Relaxed point defects in GaInS3 (Cc)

Each is one defect in a periodic cell, named by the atoms that it adds and removes. Nearby atoms may have rearranged, and its site needn't be the most stable one. Unless it was free, the lattice is the bulk crystal's, which may come from another functional.

One interstitial H atom (Ga10HIn10S30, charge +1), loosely relaxed in r2SCAN:
51
Lattice="-4.0028 6.7517 5.9863 5.88 10.1275 0.0027 -7.7572 6.7517 -5.9917" pbc="T T T"
Ga -1.907 10.617 -3.7
Ga -1.92 17.426 -3.685
In -4.012 7.295 -3.59
S -7.613 9.546 -3.509
S -1.729 12.871 -3.513
In -3.939 14.007 -3.22
S -3.937 9.741 -2.971
S -3.929 16.57 -3.019
S -6.093 12.751 -2.919
S -6.036 6.146 -2.798
S -0.222 9.393 -2.842
Ga -9.875 12.987 -0.77
Ga 1.954 6.248 -0.706
Ga -3.907 9.671 -0.661
Ga 1.94 12.993 -0.717
Ga -3.946 16.357 -0.703
S 2.175 10.748 -0.51
S -3.72 14.104 -0.531
S -3.749 20.883 -0.527
S -3.733 7.374 -0.312
In -5.922 12.974 -0.296
In -0.073 2.91 -0.195
In -0.035 9.631 -0.196
In -5.962 19.74 -0.201
S -8.107 14.254 -0.084
In -0.149 16.318 -0.132
S -0.084 0.338 -0.016
S -0.082 7.066 -0.045
S -5.966 10.42 -0.041
S -0.103 13.785 -0.032
S -5.975 17.167 -0.025
S -2.256 4.1 0.14
S 3.649 7.485 0.13
S -2.204 10.848 0.164
S -2.256 17.602 0.152
H -3.349 7.299 0.984
Ga -0.036 7.251 2.264
Ga -5.965 10.658 2.278
Ga -0.06 13.978 2.296
S -5.818 12.932 2.434
S 0.166 9.5 2.485
S 0.141 16.239 2.498
In -2.103 3.836 2.781
In -2.043 10.618 2.84
In -2.075 17.381 2.814
S -2.091 6.423 2.907
S -2.092 13.175 2.963
S -2.102 19.948 2.956
S -4.253 9.457 3.14
S 1.627 12.742 3.142
S -1.842 10.747 5.506

One interstitial H atom (Ga10HIn10S30, charge -1), loosely relaxed in r2SCAN:
51
Lattice="-4.0028 6.7517 5.9863 5.88 10.1275 0.0027 -7.7572 6.7517 -5.9917" pbc="T T T"
H -5.623 8.422 -4.99
Ga -1.923 10.596 -3.723
Ga -1.961 17.374 -3.729
S -1.714 12.851 -3.558
S -7.61 9.501 -3.536
S -6.023 12.647 -3.241
In -3.935 13.987 -3.211
In -3.882 7.141 -3.056
S -3.981 16.575 -3.047
S -3.893 9.738 -2.944
S -0.206 9.418 -2.848
S -0.273 16.16 -2.81
Ga 1.948 6.303 -0.716
Ga 1.949 13.031 -0.71
Ga -9.927 13.056 -0.685
Ga -3.91 16.287 -0.729
Ga -3.912 9.539 -0.622
S -3.692 14.072 -0.615
S 2.147 10.779 -0.493
S -3.743 20.944 -0.483
S -3.708 7.272 -0.425
In -6.212 13.053 -0.399
In -0.111 2.887 -0.237
In -0.056 9.664 -0.189
In -0.108 16.402 -0.182
In -5.936 19.716 -0.214
S -0.243 0.31 -0.065
S -0.101 7.119 -0.097
S -5.954 17.141 -0.052
S -5.934 10.287 -0.038
S -0.078 13.828 -0.022
S 3.692 7.503 0.069
S -2.274 17.599 0.14
S -2.238 4.122 0.158
S -2.221 10.823 0.178
S -8.579 14.536 0.409
Ga 0.033 7.237 2.225
Ga -5.897 10.646 2.213
Ga -0.036 14.025 2.293
S 0.187 9.492 2.508
S 0.135 16.281 2.497
S -5.706 12.851 2.571
In -2.04 3.908 2.823
In -2.046 10.607 2.816
In -2.079 17.409 2.794
S -2.055 13.187 2.936
S -2.011 6.466 2.992
S -2.054 19.954 2.963
S -4.222 9.398 3.13
S 1.677 12.797 3.123
S -1.898 10.803 5.463

One interstitial H atom (Ga10HIn10S30, atomic moments summing to 0.6 μB), loosely relaxed in r2SCAN:
51
Lattice="-4.0028 6.7517 5.9863 5.88 10.1275 0.0027 -7.7572 6.7517 -5.9917" pbc="T T T"
Ga -1.91 10.701 -3.674
Ga -1.98 17.351 -3.684
S -7.613 9.478 -3.51
S -1.688 12.954 -3.525
In -3.992 7.258 -3.386
In -3.941 13.996 -3.193
S -3.943 9.948 -2.994
S -4.033 16.569 -3.04
S -6.113 12.767 -2.878
S -0.234 9.434 -2.835
S -0.326 16.084 -2.838
Ga 1.946 6.255 -0.701
Ga -3.887 9.707 -0.737
Ga -9.841 12.99 -0.742
Ga 1.967 12.98 -0.728
Ga -3.976 16.367 -0.725
S 2.19 10.731 -0.515
S -3.732 14.118 -0.53
S -3.721 20.875 -0.537
S -3.732 7.399 -0.368
In -0.159 16.306 -0.266
In -0.062 2.861 -0.186
In -0.035 9.648 -0.185
In -5.934 12.961 -0.22
In -5.942 19.761 -0.205
S -5.952 10.388 -0.058
S -0.096 0.295 -0.028
S -0.08 7.085 -0.031
S -0.079 13.751 -0.041
S -8.11 14.227 0.011
S -5.981 17.204 -0.006
S -2.229 4.09 0.134
S 3.651 7.468 0.144
S -2.27 17.586 0.125
S -2.198 10.863 0.184
H -3.58 7.446 0.99
Ga -0.038 7.267 2.291
Ga -5.875 10.62 2.257
Ga -0.049 13.985 2.273
S -5.66 12.846 2.416
S 0.14 16.245 2.422
S 0.161 9.518 2.502
In -2.067 3.85 2.782
In -2.055 10.626 2.838
In -2.07 17.372 2.782
S -2.085 6.428 2.926
S -2.038 19.93 2.945
S -2.079 13.19 2.969
S -4.203 9.371 3.143
S 1.646 12.773 3.135
S -1.858 10.755 5.506
